Relaxed structures: Cmc21 Si2N2O(110) on Cmc21 Zn2PN3(100)

1 cell of Si2N2O(110) on 1 of Zn2PN3(100), with [001] along [001]; the film is strained by +4.2% and +1.5% in the plane and −2.2% along its normal. The learned potential PET-MAD placed the film on the substrate, for up to three pairs of terminations. DFT then relaxed up to 6 Å on each side of the interface, with the rest of the substrate held and the rest of the film rigid, and the same atoms of each slab alone.

The interface (40 N, 8 O, 8 P, 16 Si and 16 Zn atoms), relaxed in r2SCAN+rVV10:
88
Lattice="4.9199 0 0 0 5.4378 0 0 0 50.4" pbc="T T F"
N 1.987 1.644 7.658
Zn 0.092 1.952 7.745
Zn 2.554 3.486 7.747
N 4.447 3.795 7.659
N 4.109 0.652 9.027
P 2.394 0.882 9.009
P 4.854 4.558 9.009
N 1.65 4.788 9.029
N 1.997 1.648 10.387
N 4.457 3.79 10.386
Zn 0.005 1.855 10.61
Zn 2.465 3.583 10.61
Zn 2.457 0.866 12.159
Zn 4.915 4.571 12.159
N 4.45 1.066 12.364
N 1.99 4.371 12.364
P 4.857 1.851 13.707
N 1.639 2.075 13.707
N 4.099 3.363 13.707
P 2.397 3.587 13.707
N 4.45 1.066 15.051
N 1.99 4.371 15.051
Zn 2.459 0.866 15.241
Zn 4.919 4.572 15.241
Zn 4.919 1.853 16.828
Zn 2.459 3.584 16.828
N 1.99 1.653 17.018
N 4.45 3.785 17.018
N 4.099 0.644 18.362
P 2.397 0.868 18.362
P 4.857 4.57 18.362
N 1.639 4.794 18.362
N 1.991 1.657 19.708
N 4.443 3.785 19.707
Zn 0.001 1.859 19.877
Zn 2.455 3.589 19.917
Zn 2.472 0.846 21.461
Zn 4.904 4.559 21.487
N 4.463 1.055 21.614
N 1.968 4.362 21.727
P 4.831 1.788 23.014
N 1.64 2.03 23.03
N 4.094 3.322 22.977
P 2.42 3.525 23.021
N 4.434 0.996 24.317
N 2.004 4.298 24.416
Zn 2.5 0.883 24.462
Zn 0.012 4.568 24.533
N 4.162 3.733 26.084
Si 2.551 4.074 26.085
O 2.202 0.247 26.522
N 1.722 2.895 27.048
Si 0.035 3.159 27.436
Si 2.505 1.457 27.646
N 4.198 1.653 27.96
O 4.851 4.349 28.58
Si 0.054 0.483 29.015
N 1.729 0.941 29.092
N 4.186 0.627 30.543
Si 2.514 1.047 30.633
O 2.297 2.581 31.157
N 1.743 5.31 31.675
Si 0.052 0.129 32.003
Si 2.51 3.831 32.199
N 4.2 4.089 32.53
O 4.757 1.38 33.043
Si 0.05 2.919 33.573
N 1.727 3.336 33.664
N 4.189 3.056 35.105
Si 2.511 3.47 35.195
O 2.297 5.009 35.722
N 1.743 2.3 36.24
Si 0.052 2.557 36.568
Si 2.51 0.821 36.764
N 4.2 1.079 37.094
O 4.757 3.808 37.608
Si 0.052 5.344 38.133
N 1.726 0.317 38.222
N 4.186 0.019 39.668
Si 2.509 0.455 39.755
O 2.341 2.018 40.216
N 1.735 4.726 40.813
Si 0.041 4.941 41.122
Si 2.47 3.212 41.379
N 4.176 3.472 41.648
O 4.621 0.741 42.188
Si 0.231 2.253 42.297
N 1.717 2.646 42.754

The strained slab of Cmc21 Si2N2O(110) alone (16 N, 8 O and 16 Si atoms), relaxed in r2SCAN+rVV10:
40
Lattice="4.9199 0 0 0 5.4378 0 0 0 30.24" pbc="T T F"
N 4.185 3.752 6.754
Si 2.695 4.14 7.194
O 2.158 0.212 7.308
N 1.724 2.912 7.84
Si 0.018 3.176 8.122
Si 2.507 1.446 8.375
N 4.202 1.653 8.679
O 4.821 4.359 9.294
Si 0.056 0.49 9.744
N 1.734 0.936 9.83
N 4.192 0.63 11.277
Si 2.519 1.048 11.369
O 2.302 2.582 11.893
N 1.748 5.312 12.41
Si 0.058 0.131 12.738
Si 2.516 3.832 12.934
N 4.206 4.091 13.265
O 4.763 1.381 13.778
Si 0.056 2.921 14.308
N 1.733 3.337 14.399
N 4.194 3.058 15.84
Si 2.517 3.472 15.93
O 2.302 5.011 16.457
N 1.748 2.302 16.975
Si 0.058 2.559 17.303
Si 2.516 0.823 17.499
N 4.206 1.081 17.83
O 4.763 3.809 18.343
Si 0.058 5.345 18.868
N 1.731 0.319 18.957
N 4.192 0.021 20.403
Si 2.514 0.457 20.491
O 2.347 2.02 20.952
N 1.741 4.728 21.548
Si 0.046 4.942 21.857
Si 2.476 3.214 22.114
N 4.182 3.474 22.384
O 4.627 0.742 22.923
Si 0.237 2.255 23.032
N 1.723 2.648 23.489
